Relaxed structures from a DFT study of interstitial C at the Si core of the basal 30° Shockley partial in SiC (P63mc)

They can include metastable forms and reference structures, such as a clean host or a free molecule. Learned potentials proposed many of the starting structures, and made any amorphous part.

The defect in the dipole's cell (C449Si448, charge +2), relaxed in r2SCAN:
897
Lattice="19.1785 -20.1684 -0.681 18.2296 20.1684 0.7312 0 0 12.3107" pbc="T T T"
C 20.705 -0.314 0.016
Si 11.867 0.265 0.047
Si 17.141 0.311 0.034
Si 20.81 -2.203 0.135
C 15.394 -0.33 0.089
C 17.274 -17.957 0.191
Si 20.841 -17.332 0.194
C 20.889 -15.442 0.248
C 20.893 -5.355 0.241
Si 19.1 -4.731 0.23
C 19.049 -2.835 0.161
C 24.427 -2.805 0.183
Si 15.488 -2.219 0.195
Si 26.199 -2.175 0.2
C 15.555 -15.433 0.289
Si 19.119 -14.807 0.261
C 19.142 -12.913 0.292
C 24.501 -12.929 0.311
Si 15.588 -12.284 0.328
Si 20.927 -12.291 0.291
C 15.592 -10.403 0.327
C 20.931 -10.399 0.301
Si 17.369 -9.771 0.303
Si 22.712 -9.768 0.32
C 17.36 -7.879 0.285
C 22.704 -7.864 0.313
Si 15.58 -7.259 0.3
Si 20.915 -7.248 0.282
C 15.56 -5.375 0.273
C 26.27 -5.319 0.341
Si 13.779 -4.755 0.313
Si 24.462 -4.711 0.271
C 13.74 -2.863 0.277
Si 10.249 -2.318 0.337
C 13.806 -12.903 0.37
C 10.256 -10.39 0.431
C 26.286 -10.407 0.378
Si 12.036 -9.77 0.379
Si 28.069 -9.778 0.442
C 12.032 -7.892 0.358
Si 10.252 -7.283 0.419
Si 26.278 -7.234 0.379
C 10.248 -5.413 0.422
C 28.064 -7.861 0.463
Si 8.478 -4.784 0.496
Si 29.894 -4.747 0.494
C 8.486 -2.907 0.535
C 29.939 -2.847 0.512
C 31.674 -5.357 0.579
Si 5 -2.222 0.648
Si 8.667 0.247 0.591
C 3.22 -2.845 0.662
Si 31.757 -2.218 0.66
C 5.075 -0.328 0.746
Si 30.201 0.36 0.692
C 31.876 -0.316 0.821
Si 3.329 0.312 0.774
Si 35.43 0.323 0.833
C 3.428 2.202 0.872
Si 7.052 2.786 0.936
C 8.848 2.114 0.988
C 30.204 2.219 1.03
Si 33.754 2.852 0.962
C 7.091 4.684 0.993
Si 5.305 5.336 0.962
Si 7.111 7.855 1.036
Si 28.49 2.972 1.149
Si 10.698 5.294 1.119
Si 32.025 5.382 1.077
C 10.69 7.21 1.119
C 28.49 4.815 1.172
Si 26.707 5.428 1.25
C 26.709 7.297 1.238
Si 12.472 7.849 1.202
Si 28.487 7.911 1.178
C 12.464 9.752 1.21
Si 24.924 10.402 1.23
C 24.927 12.281 1.224
Si 12.474 12.91 1.236
C 24.983 2.257 1.333
C 12.497 4.683 1.257
C 23.178 4.755 1.331
Si 16.074 5.349 1.328
Si 21.396 5.377 1.347
C 16.051 7.246 1.282
C 21.382 7.266 1.312
Si 17.826 7.876 1.304
Si 23.149 7.902 1.287
C 17.817 9.766 1.291
C 23.148 9.777 1.267
Si 14.249 10.385 1.256
Si 19.595 10.399 1.292
C 14.253 12.288 1.274
C 19.602 12.292 1.298
Si 17.827 12.913 1.304
Si 23.157 12.91 1.27
C 17.851 14.804 1.333
C 23.173 14.791 1.299
Si 16.083 15.435 1.329
Si 21.41 15.431 1.334
C 14.34 2.189 1.424
C 19.704 2.215 1.434
Si 12.523 2.785 1.354
Si 17.912 2.838 1.431
Si 23.2 2.873 1.382
C 17.864 4.726 1.361
C 16.131 17.333 1.39
Si 17.927 17.962 1.41
C 23.335 -0.304 1.534
Si 19.799 0.32 1.54
Si 25.037 0.368 1.455
C 18.004 19.858 1.492
C 18.057 -0.323 1.578
Si 14.45 0.298 1.602
C 19.934 -17.959 1.718
Si 18.176 -17.325 1.738
C 16.391 -2.847 1.733
C 21.725 -2.826 1.697
Si 18.145 -2.211 1.688
Si 23.488 -2.193 1.69
C 12.662 -0.352 1.695
C 18.218 -15.438 1.794
Si 16.454 -14.8 1.827
Si 21.796 -14.816 1.796
C 21.819 -12.917 1.827
Si 18.255 -12.288 1.835
Si 23.607 -12.298 1.848
C 18.259 -10.401 1.84
Si 20.038 -9.769 1.837
C 14.693 -7.88 1.848
C 20.029 -7.873 1.823
Si 18.245 -7.253 1.816
C 18.223 -5.365 1.781
C 23.576 -5.339 1.815
Si 16.437 -4.739 1.794
Si 21.773 -4.724 1.774
C 27.147 -2.783 1.806
Si 12.826 -2.234 1.808
C 28.868 -0.4 1.795
C 16.472 -12.911 1.857
Si 12.925 -12.269 1.918
C 12.927 -10.396 1.91
C 23.608 -10.399 1.865
Si 14.702 -9.768 1.869
Si 25.391 -9.769 1.908
C 25.384 -7.854 1.912
Si 12.912 -7.264 1.885
Si 23.592 -7.24 1.856
C 12.893 -5.379 1.868
Si 11.112 -4.757 1.944
Si 27.158 -4.711 1.892
Si 9.363 -9.77 1.978
C 9.361 -7.898 1.964
Si 7.588 -7.274 2.023
Si 28.962 -7.238 2.02
C 7.597 -5.401 2.045
C 28.966 -5.316 2.022
C 11.066 -2.832 1.951
Si 28.968 -2.33 1.981
Si 5.838 -4.75 2.104
Si 32.58 -4.725 2.144
Si 7.665 -2.259 2.116
C 5.876 -2.857 2.161
C 32.623 -2.817 2.208
Si 2.351 -2.209 2.211
C 7.827 -0.368 2.194
Si 34.435 -2.2 2.253
C 2.421 -0.314 2.29
Si 0.674 0.32 2.312
Si 6.028 0.286 2.275
C 34.513 -0.303 2.357
Si 32.766 0.345 2.399
C 6.127 2.174 2.443
Si 4.348 2.819 2.428
C 32.849 2.223 2.497
C 4.396 4.712 2.486
Si 9.781 2.725 2.618
Si 31.111 2.867 2.576
C 9.791 4.645 2.623
C 31.124 4.748 2.619
Si 8.002 5.306 2.556
C 8.008 7.22 2.581
Si 9.792 7.844 2.648
Si 27.444 0.651 2.734
C 27.574 2.437 2.702
Si 29.373 5.426 2.701
C 29.376 7.295 2.708
C 9.786 9.753 2.672
Si 11.568 10.387 2.738
Si 25.794 2.971 2.839
C 25.812 4.818 2.811
Si 13.394 5.328 2.798
C 13.375 7.231 2.757
C 24.038 7.291 2.826
Si 15.153 7.865 2.809
Si 20.49 7.887 2.848
Si 25.813 7.91 2.783
C 15.142 9.76 2.803
C 20.485 9.771 2.83
C 25.814 9.779 2.762
Si 16.924 10.394 2.826
Si 22.26 10.405 2.811
C 11.567 12.301 2.761
C 16.929 12.292 2.838
C 22.266 12.291 2.811
Si 15.151 12.913 2.823
Si 20.494 12.915 2.837
C 11.607 2.135 2.896
C 22.351 2.229 2.942
C 15.191 4.713 2.868
C 20.525 4.737 2.899
Si 18.74 5.362 2.893
Si 24.035 5.416 2.854
C 18.72 7.256 2.85
C 15.173 14.81 2.851
C 20.515 14.801 2.867
Si 18.75 15.435 2.882
C 18.795 17.329 2.939
C 25.953 -0.273 3.037
C 17.037 2.206 2.979
Si 15.237 2.824 2.952
Si 20.566 2.85 2.96
C 15.402 -0.335 3.134
C 20.694 -0.314 3.099
C 29.067 0.05 3.055
Si 17.146 0.31 3.092
Si 22.429 0.336 3.059
C 19.046 -2.836 3.241
Si 20.805 -2.203 3.216
C 17.274 -17.955 3.268
Si 20.842 -17.332 3.269
C 20.89 -15.442 3.325
Si 19.119 -14.807 3.337
C 15.561 -5.376 3.347
C 20.892 -5.356 3.32
Si 19.098 -4.731 3.309
C 13.741 -2.867 3.334
C 24.433 -2.798 3.267
Si 15.488 -2.222 3.26
Si 26.21 -2.162 3.297
Si 11.791 0.254 3.296
C 15.555 -15.43 3.366
C 13.806 -12.9 3.445
C 19.141 -12.913 3.369
C 24.499 -12.925 3.389
Si 15.588 -12.282 3.404
Si 20.927 -12.291 3.368
C 15.592 -10.402 3.402
C 20.931 -10.399 3.379
Si 17.369 -9.77 3.38
Si 22.712 -9.768 3.398
C 12.032 -7.891 3.435
C 17.361 -7.879 3.361
C 22.703 -7.865 3.391
Si 15.581 -7.26 3.377
Si 20.914 -7.248 3.36
C 26.271 -5.313 3.433
Si 13.78 -4.757 3.385
Si 24.463 -4.706 3.355
C 10.256 -10.387 3.509
C 26.287 -10.406 3.457
Si 12.036 -9.77 3.455
Si 28.069 -9.775 3.521
C 28.064 -7.857 3.542
Si 10.252 -7.284 3.487
Si 26.278 -7.229 3.464
C 10.247 -5.416 3.493
Si 8.475 -4.79 3.585
Si 29.883 -4.688 3.593
C 8.473 -2.917 3.645
C 29.894 -2.729 3.609
Si 10.228 -2.316 3.598
C 31.66 -5.334 3.657
C 3.22 -2.845 3.733
Si 5.001 -2.222 3.717
Si 31.739 -2.172 3.747
C 5.084 -0.327 3.789
Si 3.333 0.312 3.831
Si 8.594 0.262 3.84
C 31.887 -0.275 3.946
Si 35.433 0.325 3.908
C 3.43 2.201 3.946
Si 7.038 2.801 4.021
Si 33.754 2.856 4.043
Si 5.301 5.341 4.04
C 8.813 2.138 4.084
C 7.083 4.694 4.073
Si 7.111 7.855 4.114
C 10.218 -0.507 4.16
C 30.224 2.318 4.161
Si 10.7 5.294 4.194
Si 32.026 5.386 4.153
C 10.69 7.211 4.196
Si 30.244 0.472 4.284
Si 28.471 2.965 4.26
C 12.503 4.688 4.328
C 28.481 4.818 4.256
Si 26.703 5.434 4.333
C 26.707 7.302 4.317
Si 12.472 7.85 4.279
Si 28.486 7.915 4.257
C 12.463 9.754 4.287
C 23.148 9.779 4.346
Si 14.246 10.39 4.334
Si 24.924 10.404 4.308
C 24.928 12.282 4.301
Si 12.467 12.924 4.314
Si 23.158 12.91 4.345
C 24.988 2.266 4.408
Si 12.536 2.795 4.425
C 17.863 4.725 4.439
C 23.177 4.757 4.409
Si 16.073 5.348 4.406
Si 21.395 5.378 4.426
C 16.051 7.245 4.36
C 21.381 7.267 4.39
Si 17.825 7.876 4.382
Si 23.148 7.904 4.367
C 17.816 9.766 4.368
Si 19.595 10.4 4.37
C 14.247 12.297 4.351
C 19.602 12.293 4.376
Si 17.827 12.914 4.382
C 17.85 14.806 4.411
C 23.173 14.792 4.372
Si 16.082 15.437 4.406
Si 21.41 15.431 4.409
C 14.357 2.191 4.496
C 19.702 2.215 4.515
Si 17.91 2.836 4.51
Si 23.206 2.874 4.462
C 16.13 17.336 4.464
Si 17.926 17.963 4.486
C 23.333 -0.295 4.61
Si 19.789 0.32 4.622
Si 25.05 0.372 4.556
C 18.005 19.859 4.567
C 18.039 -0.321 4.66
Si 14.535 0.297 4.665
C 19.938 -17.96 4.795
Si 18.178 -17.326 4.816
C 16.38 -2.843 4.813
C 21.724 -2.825 4.774
Si 18.137 -2.21 4.767
Si 23.487 -2.184 4.771
C 12.847 -0.367 4.752
C 18.218 -15.438 4.871
Si 16.454 -14.798 4.905
Si 21.793 -14.812 4.874
C 16.471 -12.909 4.935
C 21.817 -12.915 4.905
Si 18.254 -12.287 4.913
Si 23.606 -12.297 4.927
C 18.259 -10.401 4.918
C 23.608 -10.399 4.944
Si 14.708 -9.773 4.947
Si 20.038 -9.769 4.915
C 14.704 -7.892 4.926
C 20.027 -7.873 4.901
Si 18.243 -7.253 4.894
Si 23.592 -7.239 4.934
C 12.926 -5.418 4.946
C 18.219 -5.365 4.859
C 23.575 -5.34 4.893
Si 16.432 -4.738 4.872
Si 21.774 -4.723 4.852
C 27.191 -2.724 4.895
Si 12.872 -2.261 4.882
Si 12.926 -12.266 4.997
C 12.928 -10.393 4.987
Si 25.391 -9.768 4.987
C 9.364 -7.89 5.043
C 25.384 -7.854 4.992
Si 12.929 -7.284 4.963
Si 11.152 -4.837 5.019
Si 27.183 -4.667 4.975
C 11.166 -3.008 5.021
Si 9.364 -9.767 5.057
Si 7.587 -7.276 5.103
Si 28.965 -7.228 5.095
C 7.589 -5.405 5.125
C 28.972 -5.307 5.103
Si 5.828 -4.756 5.182
Si 32.581 -4.722 5.221
C 5.843 -2.87 5.241
Si 7.602 -2.251 5.198
Si 29.018 -2.139 5.204
C 32.625 -2.821 5.276
Si 2.358 -2.209 5.288
Si 34.438 -2.202 5.329
C 7.615 -0.358 5.294
C 2.441 -0.314 5.365
C 34.548 -0.306 5.439
Si 0.683 0.318 5.388
Si 5.931 0.303 5.366
Si 32.822 0.342 5.491
C 6.102 2.188 5.523
Si 4.337 2.831 5.507
C 29.18 -0.265 5.626
C 32.861 2.232 5.583
C 4.389 4.72 5.563
Si 8.003 5.307 5.633
Si 9.8 2.739 5.685
Si 31.129 2.917 5.688
C 9.797 4.652 5.7
C 31.135 4.781 5.71
C 8.008 7.22 5.659
Si 9.793 7.844 5.725
C 9.787 9.754 5.749
C 27.59 2.373 5.793
Si 29.374 5.437 5.779
C 13.373 7.229 5.835
C 29.377 7.303 5.785
C 25.815 9.782 5.84
Si 11.568 10.389 5.815
C 11.567 12.303 5.838
C 10.244 -0.516 5.899
Si 25.83 2.938 5.919
C 15.189 4.713 5.949
C 25.82 4.8 5.889
Si 13.392 5.324 5.879
Si 24.045 5.407 5.932
C 18.72 7.255 5.928
C 24.041 7.286 5.903
Si 15.152 7.864 5.886
Si 20.491 7.887 5.926
Si 25.814 7.912 5.862
C 15.142 9.76 5.879
C 20.485 9.771 5.908
Si 16.924 10.394 5.904
Si 22.26 10.406 5.89
C 16.929 12.292 5.915
C 22.267 12.293 5.889
Si 15.152 12.914 5.901
Si 20.495 12.916 5.915
C 15.174 14.81 5.928
C 20.517 14.803 5.944
C 11.638 2.154 5.955
C 22.356 2.229 6.022
Si 15.233 2.823 6.033
Si 20.57 2.849 6.039
C 20.526 4.736 5.977
Si 18.741 5.362 5.97
Si 18.751 15.436 5.959
C 18.798 17.331 6.015
C 25.947 -0.283 6.068
Si 22.437 0.336 6.136
C 17.035 2.206 6.062
C 15.395 -0.33 6.245
C 20.698 -0.314 6.178
Si 11.868 0.265 6.203
Si 17.142 0.311 6.191
Si 27.587 0.561 6.181
C 17.281 -17.955 6.348
Si 20.841 -17.332 6.349
C 19.047 -2.835 6.317
C 24.426 -2.803 6.342
Si 20.807 -2.203 6.294
C 15.558 -15.427 6.447
C 20.889 -15.442 6.403
Si 19.119 -14.807 6.416
C 19.141 -12.913 6.447
Si 20.927 -12.291 6.446
C 17.361 -7.878 6.44
Si 20.914 -7.248 6.438
C 15.56 -5.375 6.428
C 20.892 -5.356 6.398
Si 19.099 -4.731 6.386
Si 24.465 -4.704 6.43
C 13.74 -2.863 6.432
Si 15.488 -2.219 6.351
Si 26.196 -2.143 6.356
C 13.809 -12.892 6.528
C 24.502 -12.928 6.467
Si 15.59 -12.279 6.485
C 15.593 -10.4 6.483
C 20.931 -10.399 6.457
C 26.287 -10.406 6.534
Si 12.036 -9.77 6.535
Si 17.37 -9.769 6.458
Si 22.712 -9.767 6.476
C 12.032 -7.891 6.514
C 22.702 -7.864 6.469
Si 15.581 -7.259 6.455
Si 26.281 -7.22 6.538
C 26.277 -5.301 6.504
Si 13.779 -4.755 6.468
Si 10.249 -2.318 6.493
C 10.256 -10.39 6.588
Si 28.07 -9.774 6.596
C 28.065 -7.854 6.616
Si 10.252 -7.283 6.575
C 10.248 -5.413 6.578
C 31.673 -5.351 6.735
Si 8.478 -4.784 6.651
Si 29.898 -4.708 6.677
C 8.486 -2.907 6.69
C 29.944 -2.808 6.721
Si 8.667 0.247 6.746
C 3.219 -2.845 6.817
Si 4.999 -2.222 6.803
Si 31.76 -2.195 6.827
C 5.075 -0.328 6.901
Si 3.329 0.312 6.929
C 31.899 -0.293 6.992
Si 35.445 0.324 6.991
C 3.428 2.202 7.026
Si 30.174 0.354 7.115
C 8.848 2.114 7.143
Si 7.052 2.786 7.091
Si 33.761 2.858 7.125
C 7.09 4.684 7.148
Si 5.305 5.336 7.117
C 30.214 2.253 7.201
Si 32.031 5.398 7.24
Si 7.112 7.856 7.192
Si 28.487 2.98 7.316
C 28.492 4.828 7.33
Si 10.698 5.294 7.274
C 10.69 7.21 7.274
Si 28.486 7.911 7.337
C 12.497 4.683 7.412
Si 26.708 5.427 7.407
C 16.052 7.246 7.437
C 26.708 7.298 7.394
Si 12.472 7.85 7.356
Si 23.151 7.9 7.445
C 12.464 9.754 7.364
C 17.817 9.766 7.445
C 23.149 9.777 7.424
Si 14.248 10.387 7.411
Si 19.595 10.399 7.447
Si 24.924 10.402 7.387
C 14.252 12.291 7.429
C 24.928 12.281 7.38
Si 12.473 12.917 7.392
Si 23.157 12.91 7.425
C 25.001 2.252 7.488
Si 12.523 2.785 7.509
Si 23.218 2.868 7.54
C 17.865 4.726 7.517
C 23.182 4.752 7.486
Si 16.075 5.349 7.483
Si 21.4 5.375 7.504
C 21.383 7.264 7.468
Si 17.826 7.876 7.459
C 19.602 12.292 7.453
Si 17.827 12.914 7.459
C 17.852 14.805 7.487
C 23.173 14.791 7.455
Si 16.083 15.435 7.483
Si 21.41 15.431 7.489
C 16.131 17.333 7.541
Si 25.069 0.355 7.618
C 14.34 2.189 7.579
C 19.706 2.215 7.592
Si 17.914 2.837 7.587
Si 17.928 17.963 7.564
C 18.014 19.858 7.646
C 18.058 -0.322 7.737
C 23.344 -0.299 7.697
Si 19.801 0.321 7.701
Si 18.145 -2.211 7.845
Si 23.492 -2.187 7.848
Si 14.45 0.298 7.758
C 19.937 -17.96 7.874
Si 18.179 -17.325 7.895
C 18.223 -5.365 7.937
Si 16.437 -4.739 7.949
Si 21.775 -4.722 7.93
C 16.391 -2.846 7.89
C 21.726 -2.825 7.853
C 12.662 -0.352 7.85
C 18.22 -15.438 7.95
Si 16.456 -14.798 7.984
Si 21.796 -14.816 7.951
C 16.473 -12.91 8.014
C 21.819 -12.917 7.983
Si 18.255 -12.287 7.991
Si 23.607 -12.297 8.003
C 18.259 -10.401 7.996
C 23.609 -10.399 8.02
Si 14.702 -9.768 8.025
Si 20.038 -9.769 7.993
C 14.693 -7.88 8.004
C 20.028 -7.873 7.979
Si 12.912 -7.264 8.041
Si 18.245 -7.253 7.972
Si 23.593 -7.237 8.011
C 12.893 -5.379 8.024
C 23.578 -5.338 7.97
Si 27.188 -4.665 8.047
C 27.205 -2.721 7.962
Si 12.826 -2.234 7.964
Si 12.925 -12.267 8.077
C 12.926 -10.395 8.067
Si 9.363 -9.771 8.135
Si 25.392 -9.767 8.063
C 9.361 -7.899 8.12
C 25.385 -7.852 8.066
Si 11.112 -4.757 8.1
C 11.066 -2.832 8.107
Si 7.588 -7.274 8.179
Si 28.964 -7.236 8.173
C 7.597 -5.401 8.201
C 28.972 -5.325 8.181
Si 5.838 -4.75 8.259
Si 32.586 -4.731 8.298
C 5.875 -2.857 8.317
Si 7.665 -2.259 8.271
Si 29.052 -2.171 8.259
C 7.827 -0.368 8.349
C 32.638 -2.829 8.361
Si 2.351 -2.209 8.366
Si 34.442 -2.204 8.409
C 2.424 -0.315 8.446
Si 6.027 0.286 8.43
C 34.539 -0.307 8.514
Si 0.678 0.319 8.469
Si 32.797 0.334 8.549
Si 27.636 0.55 8.53
C 29.275 -0.299 8.596
C 6.127 2.174 8.598
Si 4.347 2.819 8.583
C 4.395 4.712 8.641
C 32.859 2.224 8.654
Si 31.116 2.883 8.729
Si 8.001 5.306 8.711
C 8.008 7.219 8.736
Si 9.781 2.725 8.773
C 9.791 4.644 8.778
C 31.132 4.76 8.779
Si 9.792 7.844 8.802
C 9.786 9.753 8.826
C 27.625 2.366 8.883
Si 29.374 5.422 8.861
C 13.375 7.23 8.911
C 29.376 7.294 8.868
Si 25.816 7.906 8.939
C 25.815 9.776 8.919
Si 11.569 10.386 8.893
C 11.568 12.298 8.915
Si 25.853 2.923 8.995
C 15.19 4.713 9.023
C 25.829 4.789 8.965
Si 13.394 5.328 8.953
Si 18.742 5.361 9.048
Si 24.052 5.4 9.008
C 18.721 7.255 9.006
C 24.043 7.281 8.981
Si 15.153 7.864 8.963
Si 20.491 7.885 9.004
C 15.143 9.758 8.957
C 20.485 9.77 8.985
Si 16.925 10.393 8.981
Si 22.26 10.403 8.967
C 16.931 12.29 8.993
C 22.267 12.29 8.967
Si 15.154 12.91 8.978
Si 20.495 12.914 8.993
C 15.179 14.806 9.007
C 20.516 14.801 9.022
Si 18.751 15.434 9.037
C 11.607 2.135 9.051
C 17.036 2.205 9.134
C 22.36 2.228 9.099
Si 15.236 2.824 9.107
Si 20.573 2.848 9.116
C 20.528 4.735 9.055
C 18.795 17.329 9.093
C 26.064 -0.252 9.18
Si 17.145 0.31 9.248
Si 22.449 0.336 9.217
C 15.402 -0.335 9.289
C 20.706 -0.312 9.261
C 17.278 -17.957 9.425
Si 20.843 -17.333 9.425
C 19.048 -2.834 9.397
C 24.446 -2.792 9.416
Si 15.488 -2.222 9.416
Si 20.809 -2.202 9.372
Si 26.228 -2.132 9.43
C 15.558 -15.432 9.523
C 20.89 -15.443 9.481
Si 19.12 -14.807 9.494
C 19.142 -12.913 9.525
C 24.499 -12.926 9.544
Si 20.927 -12.291 9.523
C 20.931 -10.399 9.534
Si 17.369 -9.77 9.535
C 17.36 -7.879 9.516
C 22.703 -7.865 9.546
Si 15.581 -7.26 9.533
Si 20.914 -7.248 9.516
C 15.561 -5.376 9.503
C 20.893 -5.355 9.476
Si 13.78 -4.757 9.541
Si 19.099 -4.73 9.464
Si 24.472 -4.699 9.504
C 13.741 -2.867 9.489
Si 11.791 0.254 9.451
C 13.808 -12.901 9.605
Si 15.589 -12.283 9.561
C 15.592 -10.402 9.558
C 26.286 -10.408 9.61
Si 12.036 -9.771 9.611
Si 22.712 -9.768 9.553
C 12.032 -7.892 9.591
Si 10.251 -7.284 9.643
Si 26.281 -7.224 9.612
C 10.246 -5.416 9.648
C 26.279 -5.306 9.577
C 10.256 -10.39 9.666
Si 28.069 -9.778 9.673
C 28.063 -7.864 9.693
Si 8.475 -4.79 9.74
Si 29.896 -4.723 9.747
C 31.673 -5.358 9.812
C 8.473 -2.917 9.801
C 29.943 -2.822 9.793
Si 10.228 -2.316 9.753
C 3.22 -2.845 9.889
Si 5.001 -2.222 9.872
Si 31.759 -2.199 9.901
C 5.084 -0.328 9.945
Si 3.334 0.311 9.987
Si 8.594 0.262 9.995
C 31.883 -0.298 10.067
Si 35.44 0.322 10.065
Si 30.15 0.366 10.079
C 3.431 2.201 10.102
C 8.813 2.138 10.239
Si 7.038 2.801 10.176
Si 33.757 2.852 10.195
C 7.083 4.694 10.228
Si 5.301 5.34 10.196
C 10.218 -0.507 10.315
C 30.224 2.244 10.265
Si 10.699 5.294 10.349
Si 32.028 5.384 10.31
Si 7.111 7.854 10.269
Si 28.495 2.922 10.395
C 28.487 4.79 10.419
C 10.69 7.21 10.35
Si 12.472 7.848 10.434
Si 28.486 7.91 10.413
C 12.464 9.751 10.442
C 12.503 4.688 10.483
Si 26.712 5.415 10.484
C 16.051 7.245 10.515
C 21.384 7.264 10.545
C 26.71 7.29 10.472
Si 17.826 7.875 10.537
Si 23.152 7.898 10.521
C 17.817 9.765 10.523
C 23.149 9.775 10.501
Si 14.249 10.385 10.489
Si 19.595 10.399 10.525
Si 24.925 10.402 10.463
C 14.253 12.288 10.507
C 19.603 12.292 10.531
C 24.928 12.281 10.457
Si 12.474 12.912 10.468
Si 17.828 12.913 10.537
Si 23.158 12.91 10.501
C 23.173 14.792 10.527
C 25.006 2.259 10.564
Si 12.536 2.795 10.58
Si 23.219 2.869 10.614
C 17.863 4.724 10.594
C 23.184 4.752 10.563
Si 16.073 5.348 10.561
Si 21.401 5.375 10.581
C 17.853 14.803 10.566
Si 16.085 15.433 10.561
Si 21.41 15.431 10.564
C 16.135 17.331 10.621
Si 17.929 17.962 10.643
Si 25.121 0.377 10.679
C 14.357 2.191 10.651
C 19.702 2.214 10.668
Si 17.91 2.836 10.664
C 18.011 19.857 10.726
C 18.04 -0.321 10.815
C 23.383 -0.293 10.769
Si 14.534 0.297 10.82
Si 19.791 0.32 10.776
C 21.732 -2.822 10.927
Si 18.138 -2.21 10.922
Si 23.499 -2.184 10.917
C 12.846 -0.367 10.907
C 19.938 -17.961 10.952
Si 18.178 -17.327 10.972
C 18.219 -15.439 11.028
Si 21.793 -14.812 11.03
Si 18.243 -7.253 11.05
C 18.22 -5.364 11.014
C 23.578 -5.339 11.043
Si 16.433 -4.737 11.027
Si 21.777 -4.721 11.005
C 16.381 -2.843 10.968
C 27.193 -2.74 11.043
Si 12.872 -2.261 11.038
Si 16.455 -14.8 11.061
C 16.472 -12.911 11.091
C 21.817 -12.915 11.061
Si 18.255 -12.288 11.069
Si 23.606 -12.298 11.082
C 12.927 -10.396 11.143
C 18.259 -10.401 11.073
C 23.608 -10.4 11.099
Si 14.707 -9.774 11.102
Si 20.038 -9.769 11.07
Si 25.391 -9.77 11.139
C 14.704 -7.893 11.081
C 20.027 -7.873 11.056
C 25.384 -7.856 11.141
Si 12.929 -7.284 11.118
Si 23.593 -7.239 11.086
C 12.926 -5.418 11.101
Si 27.182 -4.682 11.122
Si 12.926 -12.269 11.153
Si 9.364 -9.768 11.212
C 9.364 -7.891 11.198
Si 28.962 -7.247 11.247
Si 11.152 -4.837 11.174
C 11.166 -3.008 11.176
Si 7.587 -7.276 11.258
C 7.589 -5.405 11.281
C 28.967 -5.34 11.251
Si 5.828 -4.756 11.337
Si 29.025 -2.189 11.292
Si 32.587 -4.736 11.372
C 5.843 -2.87 11.396
C 32.638 -2.834 11.435
Si 7.602 -2.251 11.353
Si 2.358 -2.21 11.445
C 7.615 -0.358 11.45
Si 34.443 -2.208 11.485
C 2.441 -0.314 11.523
C 29.179 -0.278 11.511
Si 0.682 0.318 11.546
Si 5.931 0.302 11.522
C 34.536 -0.31 11.589
Si 32.801 0.33 11.604
C 6.102 2.188 11.678
C 32.857 2.217 11.731
Si 4.337 2.831 11.663
C 4.389 4.72 11.719
Si 9.8 2.738 11.841
Si 31.119 2.877 11.793
Si 8.003 5.307 11.788
C 8.008 7.219 11.814
C 9.797 4.652 11.855
C 31.13 4.752 11.856
Si 29.376 5.425 11.928
C 29.378 7.294 11.941
Si 9.792 7.843 11.88
C 9.786 9.752 11.904
C 27.602 2.308 11.973
C 25.83 4.782 12.046
Si 13.392 5.324 12.034
C 13.373 7.228 11.991
Si 15.152 7.863 12.041
Si 25.817 7.908 12.015
C 15.143 9.757 12.035
C 25.816 9.778 11.995
Si 11.569 10.384 11.97
Si 22.26 10.405 12.043
C 11.568 12.295 11.993
C 22.267 12.292 12.044
C 10.244 -0.516 12.054
C 11.638 2.154 12.111
Si 25.833 2.918 12.078
C 15.189 4.713 12.104
C 20.527 4.735 12.13
Si 18.741 5.362 12.125
Si 24.049 5.399 12.086
C 18.72 7.255 12.083
C 24.045 7.28 12.06
Si 20.491 7.886 12.08
C 20.485 9.771 12.063
Si 16.925 10.392 12.059
C 16.931 12.289 12.071
Si 15.155 12.909 12.055
Si 20.495 12.915 12.07
C 15.18 14.804 12.084
C 20.518 14.802 12.1
Si 18.752 15.435 12.115
Si 27.651 0.486 12.159
C 17.034 2.206 12.216
C 22.356 2.228 12.171
Si 15.232 2.823 12.187
Si 20.569 2.849 12.191
C 18.799 17.33 12.173
C 26.012 -0.283 12.282
Si 22.445 0.335 12.279
